Relaxed crystal structures

Al2VO4 (P4122), relaxed in r2SCAN:
{"group": "P4_122", "cell": {"a": 5.777, "c": 7.976}, "sites": [["V", "4a", 0, 0.2347, 0], ["Al", "4b", 0.5, 0.2434, 0], ["Al", "4c", 0.2618, 0.2618, 0.375], ["O", "8d", 0.2748, 0.0037, 0.0132], ["O", "8d", 0.2685, 0.4864, 0.9888]]}

MgV3O4 (I4/mmm), relaxed in r2SCAN:
{"group": "I4/mmm", "cell": {"a": 4.28, "c": 8.537}, "sites": [["Mg", "2a", 0, 0, 0], ["V", "2b", 0, 0, 0.5], ["V", "4d", 0, 0.5, 0.25], ["O", "4c", 0, 0.5, 0], ["O", "4e", 0, 0, 0.2437]]}

V2SiO4 (Pmma), relaxed in r2SCAN:
{"group": "Pmma", "cell": {"a": 5.869, "b": 8.646, "c": 8.277}, "sites": [["V", "4k", 0.25, 0.1651, 0.7562], ["V", "2f", 0.25, 0.5, 0.7303], ["V", "4g", 0, 0.3318, 0], ["V", "2c", 0, 0, 0.5], ["Si", "4k", 0.25, 0.3296, 0.3677], ["Si", "2e", 0.25, 0, 0.1266], ["O", "2f", 0.25, 0.5, 0.9812], ["O", "2f", 0.25, 0.5, 0.4669], ["O", "4k", 0.25, 0.1528, 0.0103], ["O", "4k", 0.25, 0.184, 0.4942], ["O", "8l", 0.5179, 0.3312, 0.7404], ["O", "4i", 0.5217, 0, 0.7572]]}
